Relaxed structures: I41/amd TbAsO4(100) on I-42d CuGaS2(101)

2 cells of TbAsO4(100) on 3 of CuGaS2(101), with [001] along [11-1]; the film is strained by +2.8% and +1.7% in the plane and −1.0% along its normal. The learned potential PET-MAD placed the film on the substrate, for up to three pairs of terminations. DFT then relaxed up to 6 Å on each side of the interface, with the rest of the substrate held and the rest of the film rigid, and the same atoms of each slab alone.

The interface (24 As, 30 Cu, 30 Ga, 96 O, 60 S and 24 Tb atoms), relaxed in r2SCAN+rVV10:
264
Lattice="-2.6528 5.8653 0 -13.2638 -5.8653 0 0 0 57.6" pbc="T T F"
S -12.258 1.563 6.755
S -6.952 1.563 6.755
S -1.647 1.563 6.755
Cu -13.337 -5.598 7.309
Cu -10.684 0.267 7.309
Cu -5.378 0.267 7.309
Cu -13.569 -3.011 7.962
Cu -8.263 -3.011 7.962
Cu -5.611 2.854 7.962
S -14.495 -0.915 8.261
S -9.19 -0.915 8.261
S -3.884 -0.915 8.261
Ga -13.179 0.956 8.712
Ga -7.873 0.956 8.712
Ga -2.568 0.956 8.712
S -11.903 -3.18 9.418
S -9.251 2.685 9.418
S -3.945 2.685 9.418
Ga -10.619 -1.379 10.007
Ga -5.313 -1.379 10.007
Ga -2.66 4.486 10.007
S -11.946 0.38 10.592
S -6.64 0.38 10.592
S -1.335 0.38 10.592
Cu -13.263 -3.727 11.169
Cu -10.61 2.138 11.169
Cu -5.305 2.138 11.169
S -14.588 -1.967 11.768
S -9.282 -1.967 11.768
S -6.629 3.899 11.768
Cu -13.264 -0.2 12.36
Cu -7.958 -0.2 12.36
Cu -2.653 -0.2 12.36
S -11.937 -4.301 12.949
S -9.285 1.565 12.949
S -3.979 1.565 12.949
Ga -10.611 -2.533 13.543
Ga -7.958 3.332 13.543
Ga -2.653 3.332 13.543
S -11.94 -0.767 14.134
S -6.634 -0.767 14.134
S -3.982 5.098 14.134
Ga -13.264 -4.866 14.726
Ga -10.611 0.999 14.726
Ga -5.306 0.999 14.726
S -9.285 -3.099 15.32
S -6.632 2.767 15.32
S -1.326 2.767 15.32
Cu -13.264 -1.333 15.909
Cu -7.958 -1.333 15.909
Cu -5.306 4.532 15.909
S -14.588 0.433 16.5
S -9.282 0.433 16.5
S -3.977 0.433 16.5
Cu -10.611 -3.666 17.092
Cu -7.958 2.199 17.092
Cu -2.653 2.199 17.092
S -11.937 -1.901 17.681
S -6.632 -1.901 17.681
S -3.979 3.964 17.681
Ga -10.611 -0.134 18.275
Ga -5.306 -0.134 18.275
Ga -2.653 5.732 18.275
S -11.94 1.633 18.866
S -6.634 1.633 18.866
S -1.329 1.633 18.866
Ga -13.264 -2.466 19.458
Ga -7.958 -2.466 19.458
Ga -5.306 3.399 19.458
S -14.59 -0.699 20.051
S -9.285 -0.699 20.051
S -3.979 -0.699 20.051
Cu -13.264 1.066 20.641
Cu -7.958 1.066 20.641
Cu -2.653 1.066 20.641
S -11.935 -3.033 21.232
S -9.282 2.832 21.232
S -3.977 2.832 21.232
Cu -10.611 -1.267 21.824
Cu -5.306 -1.267 21.824
Cu -2.653 4.599 21.824
S -11.937 0.499 22.413
S -6.632 0.499 22.413
S -1.326 0.499 22.413
Ga -13.264 -3.599 23.007
Ga -10.611 2.266 23.007
Ga -5.306 2.266 23.007
S -14.593 -1.833 23.598
S -9.287 -1.833 23.598
S -6.634 4.032 23.598
Ga -13.223 -0.094 24.197
Ga -2.653 -0.074 24.185
Ga -7.979 -0.04 24.167
S -11.883 -4.187 24.742
S -4.022 1.664 24.828
S -9.264 1.753 24.773
Cu -10.569 -2.444 25.388
Cu -2.612 3.397 25.424
Cu -7.94 3.523 25.468
S -11.825 -0.615 25.928
S -4.028 5.149 25.944
S -6.709 -0.571 25.958
Cu -13.081 -5.017 26.491
Cu -10.622 1.238 26.519
Cu -5.373 1.166 26.695
S -14.276 -3.115 26.938
S -9.278 -2.876 27.219
S -6.769 2.905 27.364
Ga -13.088 -1.284 27.71
Ga -8.192 -0.876 27.703
Ga -5.351 4.663 27.809
Ga -2.92 2.485 28.011
S -14.482 0.351 28.294
S -3.945 0.586 28.468
S -9.549 0.783 28.489
Ga -10.585 -3.772 28.887
Ga -8.499 2.766 28.953
S -3.71 4.098 29.199
S -6.707 -1.063 29.334
S -11.929 -2.069 29.527
O -9.864 -4.165 30.743
O -3.392 -1.374 30.944
O -8.633 2.474 30.922
O -15.337 -0.288 31.041
O -10.385 0.137 31.991
As -12.014 0.652 32.027
O -1.72 1.19 32.024
As -6.67 -2.33 32.114
O -8.316 -1.87 32.069
O -6.042 1.883 32.105
O -3.749 3.01 32.144
As -5.394 3.48 32.109
As -13.347 -5.162 32.193
Tb -10.746 -2.293 32.156
Tb -14.735 -2.182 32.219
O -12.752 -0.855 32.238
Tb -4 0.519 32.165
Tb -7.988 0.57 32.184
O -12.668 -3.599 32.317
O -5.975 -0.799 32.327
O -9.783 -4.16 33.3
O -3.136 -1.374 33.448
O -8.952 2.453 33.38
O -15.694 -0.348 33.519
O -14.539 -2.76 34.384
O -10.891 -1.855 34.364
O -7.897 0.141 34.374
O -4.26 1.034 34.367
O -12.397 -4.254 35.622
As -14.031 -3.801 35.634
Tb -10.062 -3.786 35.602
O -8.141 -2.403 35.631
O -5.768 -1.357 35.615
As -7.395 -0.884 35.64
Tb -3.418 -0.861 35.629
As -11.402 -0.838 35.631
O -13.029 -0.36 35.593
O -10.662 0.687 35.622
Tb -8.731 2.06 35.626
As -4.762 2.076 35.621
O -6.397 2.533 35.597
Tb -15.384 -0.872 35.658
O -1.519 0.55 35.666
O -4.025 3.598 35.656
O -14.472 -2.778 36.907
O -10.963 -1.869 36.908
O -7.84 0.155 36.907
O -4.331 1.064 36.908
O -9.833 -4.245 37.84
O -3.201 -1.313 37.84
O -15.601 -0.404 37.84
O -8.969 2.529 37.84
As -13.384 -5.239 39.122
O -12.63 -3.714 39.123
Tb -14.717 -2.319 39.123
Tb -10.72 -2.331 39.123
As -6.752 -2.306 39.122
O -8.381 -1.846 39.121
O -12.805 -0.936 39.125
O -5.998 -0.782 39.123
O -10.423 0.132 39.123
As -12.053 0.59 39.123
Tb -8.085 0.614 39.123
Tb -4.088 0.602 39.123
O -1.749 1.087 39.121
O -6.173 1.996 39.125
O -3.791 3.064 39.123
As -5.421 3.523 39.123
O -9.83 -4.244 40.406
O -3.198 -1.312 40.406
O -15.605 -0.403 40.407
O -8.973 2.53 40.407
O -14.476 -2.779 41.339
O -10.959 -1.871 41.339
O -7.844 0.154 41.339
O -4.327 1.062 41.339
O -12.412 -4.267 42.622
As -14.043 -3.809 42.622
Tb -10.075 -3.785 42.622
O -8.162 -2.402 42.623
O -5.78 -1.334 42.622
Tb -15.362 -0.864 42.621
As -7.411 -0.876 42.622
Tb -3.443 -0.852 42.622
As -11.394 -0.84 42.62
O -13.023 -0.379 42.62
O -1.53 0.53 42.623
O -10.641 0.685 42.621
Tb -8.73 2.068 42.621
As -4.762 2.093 42.62
O -6.391 2.553 42.62
O -4.009 3.617 42.621
O -14.472 -2.778 43.905
O -10.963 -1.869 43.905
O -7.84 0.155 43.905
O -4.331 1.064 43.905
O -9.833 -4.245 44.837
O -3.201 -1.313 44.837
O -15.601 -0.404 44.837
O -8.969 2.529 44.837
As -13.396 -5.247 46.112
O -12.644 -3.73 46.109
Tb -14.7 -2.33 46.117
Tb -10.732 -2.318 46.117
As -6.764 -2.314 46.112
O -8.393 -1.846 46.112
O -12.793 -0.92 46.11
O -6.012 -0.797 46.109
O -10.411 0.129 46.113
As -12.04 0.597 46.113
Tb -8.069 0.603 46.117
Tb -4.101 0.614 46.117
O -1.761 1.087 46.112
O -6.161 2.013 46.11
O -3.779 3.062 46.113
As -5.408 3.53 46.113
O -9.864 -4.221 47.37
O -3.232 -1.288 47.37
O -15.571 -0.428 47.371
O -8.939 2.505 47.371
O -14.465 -2.847 48.303
O -10.971 -1.805 48.303
O -7.833 0.085 48.303
O -4.339 1.127 48.303
Tb -10.113 -3.687 49.529
Tb -15.324 -0.968 49.528
Tb -3.481 -0.754 49.529
Tb -8.692 1.965 49.528
O -12.395 -4.354 49.674
As -14.028 -3.821 49.67
O -8.094 -2.455 49.674
O -5.763 -1.421 49.674
As -7.396 -0.888 49.67
As -11.41 -0.834 49.67
O -13.042 -0.299 49.673
O -1.462 0.478 49.674
O -10.711 0.733 49.674
As -4.778 2.099 49.67
O -6.41 2.634 49.673
O -4.079 3.665 49.674
O -14.518 -2.73 50.832
O -10.92 -1.924 50.833
O -7.886 0.202 50.832
O -4.288 1.009 50.833

The strained slab of I41/amd TbAsO4(100) alone (24 As, 96 O and 24 Tb atoms), relaxed in r2SCAN+rVV10:
144
Lattice="-2.6528 5.8653 0 -13.2638 -5.8653 0 0 0 33.6" pbc="T T F"
O -9.882 -4.195 6.825
O -3.25 -1.262 6.824
O -15.565 -0.451 6.825
O -8.933 2.481 6.824
As -13.402 -5.232 7.992
O -12.704 -3.665 7.987
As -6.77 -2.3 7.991
O -8.403 -1.764 7.985
O -12.742 -0.982 7.988
O -6.073 -0.732 7.987
O -10.412 0.051 7.985
As -12.045 0.586 7.992
O -1.772 1.168 7.985
O -6.11 1.951 7.988
O -3.78 2.983 7.986
As -5.413 3.519 7.992
Tb -10.693 -2.417 8.124
Tb -14.754 -2.229 8.124
Tb -4.061 0.515 8.124
Tb -8.122 0.704 8.124
O -9.825 -4.314 9.36
O -3.193 -1.381 9.36
O -15.622 -0.332 9.359
O -8.99 2.601 9.359
O -14.514 -2.751 10.299
O -10.932 -1.894 10.3
O -7.882 0.181 10.299
O -4.3 1.039 10.3
O -12.407 -4.266 11.553
As -14.036 -3.797 11.559
Tb -10.065 -3.792 11.555
O -8.156 -2.381 11.56
O -5.776 -1.333 11.552
Tb -15.38 -0.852 11.554
As -7.404 -0.864 11.559
Tb -3.434 -0.86 11.555
As -11.41 -0.847 11.559
O -13.039 -0.379 11.552
O -1.525 0.551 11.56
O -10.658 0.67 11.559
Tb -8.748 2.081 11.554
As -4.778 2.086 11.559
O -6.407 2.554 11.552
O -4.026 3.602 11.559
O -14.478 -2.776 12.835
O -10.968 -1.867 12.836
O -7.846 0.157 12.835
O -4.336 1.066 12.836
O -9.839 -4.244 13.768
O -3.207 -1.311 13.768
O -15.607 -0.402 13.768
O -8.975 2.53 13.768
As -13.389 -5.237 15.05
As -6.757 -2.304 15.05
O -8.387 -1.844 15.049
O -1.755 1.089 15.049
O -12.636 -3.712 15.051
Tb -14.723 -2.317 15.052
Tb -10.725 -2.329 15.051
O -12.81 -0.934 15.053
O -6.004 -0.78 15.051
O -10.428 0.134 15.051
As -12.058 0.592 15.051
Tb -8.091 0.616 15.052
Tb -4.093 0.604 15.051
O -6.178 1.998 15.053
O -3.796 3.066 15.051
As -5.426 3.525 15.051
O -9.835 -4.242 16.334
O -3.204 -1.31 16.334
O -15.61 -0.401 16.334
O -8.979 2.532 16.334
O -14.481 -2.777 17.267
O -10.964 -1.869 17.267
O -7.849 0.155 17.267
O -4.332 1.064 17.267
O -12.418 -4.265 18.55
As -14.048 -3.807 18.55
O -5.786 -1.332 18.55
Tb -15.367 -0.863 18.549
As -7.416 -0.874 18.55
As -11.4 -0.838 18.549
O -13.029 -0.377 18.548
O -10.646 0.687 18.549
Tb -8.736 2.07 18.549
As -4.768 2.095 18.549
O -6.397 2.555 18.548
O -4.014 3.619 18.549
Tb -10.08 -3.783 18.55
O -8.168 -2.401 18.551
Tb -3.448 -0.851 18.55
O -1.536 0.532 18.551
O -14.478 -2.776 19.833
O -10.968 -1.867 19.833
O -7.846 0.157 19.833
O -4.336 1.066 19.833
O -9.839 -4.244 20.765
O -3.207 -1.311 20.765
O -15.607 -0.402 20.765
O -8.975 2.53 20.765
As -13.402 -5.245 22.04
O -12.65 -3.728 22.038
Tb -14.706 -2.328 22.045
Tb -10.738 -2.316 22.045
As -6.77 -2.312 22.04
O -8.398 -1.844 22.04
O -12.798 -0.918 22.038
O -6.018 -0.796 22.038
O -10.417 0.131 22.041
As -12.046 0.599 22.041
Tb -8.074 0.604 22.045
Tb -4.106 0.616 22.045
O -1.766 1.089 22.04
O -6.166 2.015 22.038
O -3.785 3.063 22.041
As -5.414 3.532 22.041
O -9.87 -4.219 23.298
O -3.238 -1.286 23.298
O -15.577 -0.426 23.299
O -8.945 2.507 23.299
O -14.471 -2.845 24.231
O -10.976 -1.803 24.231
O -7.839 0.087 24.231
O -4.344 1.129 24.231
Tb -10.118 -3.685 25.457
Tb -15.329 -0.966 25.456
Tb -3.486 -0.752 25.457
Tb -8.697 1.967 25.456
O -12.4 -4.352 25.602
As -14.033 -3.819 25.598
O -8.1 -2.453 25.602
O -5.768 -1.42 25.602
As -7.401 -0.886 25.598
As -11.415 -0.832 25.598
O -13.048 -0.297 25.601
O -1.468 0.48 25.602
O -10.716 0.735 25.602
As -4.784 2.101 25.598
O -6.416 2.635 25.601
O -4.085 3.667 25.602
O -14.524 -2.728 26.76
O -10.925 -1.922 26.761
O -7.892 0.204 26.76
O -4.293 1.011 26.761

The interface (24 As, 30 Cu, 30 Ga, 96 O, 60 S and 24 Tb atoms), relaxed in r2SCAN+rVV10:
264
Lattice="-2.6528 5.8653 0 -13.2638 -5.8653 0 0 0 57.6" pbc="T T F"
S -14.59 -0.834 6.656
S -9.284 -0.834 6.656
S -3.979 -0.834 6.656
S -11.998 -3.13 7.643
S -9.345 2.735 7.643
S -4.04 2.735 7.643
Ga -13.644 0.771 7.782
Ga -8.339 0.771 7.782
Ga -3.034 0.771 7.782
Ga -10.619 -1.472 8.336
Ga -5.313 -1.472 8.336
Ga -2.661 4.394 8.336
S -11.863 0.371 9.064
S -6.557 0.371 9.064
S -1.252 0.371 9.064
Cu -13.165 -3.69 9.524
Cu -10.512 2.175 9.524
Cu -5.207 2.175 9.524
S -14.603 -1.992 10.166
S -9.297 -1.992 10.166
S -6.644 3.873 10.166
Cu -13.297 -0.219 10.747
Cu -7.991 -0.219 10.747
Cu -2.686 -0.22 10.747
S -11.937 -4.296 11.359
S -9.284 1.569 11.359
S -3.979 1.569 11.359
Ga -10.611 -2.533 11.948
Ga -7.958 3.332 11.948
Ga -2.653 3.332 11.948
S -11.94 -0.767 12.54
S -6.634 -0.767 12.54
S -3.982 5.098 12.54
Ga -13.264 -4.866 13.131
Ga -10.611 0.999 13.131
Ga -5.306 0.999 13.131
S -9.285 -3.099 13.725
S -6.632 2.767 13.725
S -1.326 2.767 13.725
Cu -13.264 -1.333 14.314
Cu -7.958 -1.333 14.314
Cu -5.306 4.532 14.314
S -14.588 0.433 14.905
S -9.282 0.433 14.905
S -3.977 0.433 14.905
Cu -10.611 -3.666 15.497
Cu -7.958 2.199 15.497
Cu -2.653 2.199 15.497
S -11.937 -1.901 16.086
S -6.632 -1.901 16.086
S -3.979 3.964 16.086
Ga -10.611 -0.134 16.68
Ga -5.306 -0.134 16.68
Ga -2.653 5.732 16.68
S -11.94 1.633 17.271
S -6.634 1.633 17.271
S -1.329 1.633 17.271
Ga -13.264 -2.466 17.863
Ga -7.958 -2.466 17.863
Ga -5.306 3.399 17.863
S -14.59 -0.699 18.456
S -9.285 -0.699 18.456
S -3.979 -0.699 18.456
Cu -13.264 1.066 19.046
Cu -7.958 1.066 19.046
Cu -2.653 1.066 19.046
S -11.935 -3.033 19.637
S -9.282 2.832 19.637
S -3.977 2.832 19.637
Cu -10.611 -1.267 20.229
Cu -5.306 -1.267 20.229
Cu -2.653 4.599 20.229
S -11.937 0.499 20.818
S -6.632 0.499 20.818
S -1.326 0.499 20.818
Ga -13.264 -3.599 21.412
Ga -10.611 2.266 21.412
Ga -5.306 2.266 21.412
S -14.593 -1.833 22.003
S -9.287 -1.833 22.003
S -6.634 4.032 22.003
Ga -13.264 -0.067 22.595
Ga -7.958 -0.067 22.595
Ga -2.653 -0.067 22.595
S -11.937 -4.165 23.188
S -9.285 1.701 23.188
S -3.979 1.701 23.188
Cu -10.611 -2.4 23.778
Cu -7.958 3.466 23.778
Cu -2.653 3.466 23.778
S -11.951 -0.639 24.386
S -6.604 -0.631 24.352
S -3.964 5.248 24.353
Cu -5.323 1.155 24.933
Cu -13.312 -4.68 24.956
Cu -10.533 1.062 25.014
S -9.238 -3.013 25.469
S -6.607 2.919 25.551
S -1.387 2.943 25.601
Ga -7.858 -1.332 26.135
Ga -2.662 -1.153 26.111
Ga -13.336 -1.14 26.147
S -9.108 0.5 26.718
S -3.93 0.661 26.661
S -12.033 -5.255 26.76
Ga -10.558 -3.534 27.257
Ga -7.71 2.195 27.447
Ga -2.746 2.49 27.413
S -11.829 -1.666 27.836
S -6.448 -1.885 27.885
Cu -10.836 0.402 28.047
S -4.113 4.259 28.004
Cu -5.41 0.052 28.12
Cu -0.363 0.399 28.338
Cu -13.311 -2.781 28.865
S -9.597 -4.167 29.114
Cu -7.823 -2.976 29.081
S -6.637 1.426 29.298
S -1.725 1.902 29.337
Cu -5.672 3.465 29.311
O -1.121 -0.253 31.031
O -6.846 3.753 30.975
O -7.592 -3.006 31.11
O -13.784 0.486 31.133
O -10.631 -2.626 32.136
O -10.708 0.145 32.135
As -4.729 -1.132 32.233
O -6.366 -0.646 32.247
O -4.032 0.418 32.246
O -4.085 3.037 32.206
As -11.384 -4.168 32.251
O -12.995 -3.594 32.309
Tb -12.743 -1.175 32.345
Tb -2.008 1.605 32.278
As -9.967 1.679 32.28
Tb -6.076 1.804 32.261
As -3.344 4.577 32.259
O -14.99 -1.834 32.351
Tb -8.655 -1.294 32.354
O -8.356 1.141 32.352
O -6.955 3.675 33.518
O -7.868 -3.223 33.587
O -1.179 -0.286 33.573
O -13.49 0.79 33.61
O -12.433 -1.65 34.517
O -8.938 -0.809 34.516
O -5.852 1.284 34.497
O -2.284 2.115 34.509
O -6.133 -1.284 35.748
O -3.754 -0.251 35.749
O -12.749 -4.222 35.763
O -10.366 -3.175 35.803
As -11.993 -2.708 35.779
Tb -8.045 -2.695 35.786
O -15.255 -1.177 35.761
Tb -13.344 0.23 35.779
As -9.384 0.25 35.779
As -5.38 0.237 35.756
Tb -1.408 0.237 35.762
O -11.008 0.721 35.787
O -8.628 1.764 35.76
Tb -6.71 3.177 35.753
As -2.747 3.17 35.761
O -4.376 3.649 35.765
O -12.446 -1.685 37.05
O -8.936 -0.775 37.051
O -5.814 1.248 37.05
O -2.304 2.157 37.051
O -7.807 -3.152 37.983
O -1.175 -0.219 37.983
O -13.575 0.689 37.983
O -6.943 3.622 37.983
As -11.358 -4.146 39.265
O -12.987 -3.685 39.264
O -10.604 -2.621 39.266
O -15.028 -1.707 39.266
Tb -12.691 -1.225 39.266
Tb -8.693 -1.237 39.266
As -4.726 -1.213 39.265
O -6.355 -0.752 39.264
O -10.778 0.157 39.268
O -3.972 0.312 39.266
O -8.397 1.225 39.266
As -10.027 1.683 39.266
Tb -6.059 1.707 39.266
Tb -2.062 1.695 39.266
O -4.147 3.09 39.268
As -3.395 4.616 39.266
O -7.804 -3.151 40.549
O -1.172 -0.218 40.549
O -13.579 0.691 40.549
O -6.947 3.624 40.549
O -12.45 -1.686 41.481
O -8.932 -0.777 41.481
O -5.818 1.247 41.481
O -2.301 2.156 41.481
O -12.768 -4.242 42.766
O -10.386 -3.174 42.765
As -12.016 -2.715 42.765
Tb -8.049 -2.692 42.765
O -6.136 -1.309 42.766
O -15.246 -1.155 42.764
O -3.754 -0.241 42.765
Tb -13.336 0.229 42.764
As -5.384 0.217 42.765
Tb -1.417 0.241 42.765
As -9.368 0.253 42.763
O -10.997 0.714 42.763
O -8.614 1.778 42.764
Tb -6.704 3.162 42.764
As -2.736 3.186 42.763
O -4.365 3.647 42.763
O -12.446 -1.685 44.047
O -8.936 -0.775 44.048
O -5.814 1.248 44.047
O -2.304 2.157 44.048
O -7.807 -3.152 44.98
O -1.175 -0.219 44.98
O -13.575 0.689 44.98
O -6.943 3.622 44.98
As -11.37 -4.154 46.255
O -12.998 -3.685 46.255
O -10.618 -2.637 46.252
O -15.017 -1.71 46.256
Tb -12.674 -1.237 46.259
Tb -8.706 -1.225 46.259
As -4.738 -1.221 46.255
O -6.366 -0.752 46.255
O -10.767 0.174 46.253
O -3.986 0.296 46.252
O -8.385 1.222 46.256
As -10.014 1.691 46.256
Tb -6.042 1.696 46.259
Tb -2.074 1.708 46.259
O -4.135 3.106 46.253
As -3.382 4.623 46.256
O -7.838 -3.127 47.513
O -1.206 -0.195 47.513
O -13.545 0.666 47.514
O -6.913 3.599 47.514
O -12.439 -1.754 48.446
O -8.944 -0.712 48.446
O -5.807 1.179 48.446
O -2.313 2.221 48.446
Tb -8.087 -2.593 49.672
Tb -13.298 0.126 49.671
Tb -1.455 0.339 49.672
Tb -6.666 3.058 49.671
O -12.7 -4.294 49.816
O -10.368 -3.261 49.817
As -12.002 -2.727 49.813
O -6.068 -1.361 49.816
O -15.317 -1.107 49.817
O -3.737 -0.328 49.817
As -5.37 0.206 49.813
As -9.384 0.26 49.813
O -11.016 0.794 49.816
O -8.685 1.826 49.817
As -2.752 3.192 49.813
O -4.384 3.727 49.816
O -12.492 -1.637 50.975
O -8.894 -0.83 50.976
O -5.86 1.296 50.975
O -2.262 2.103 50.976
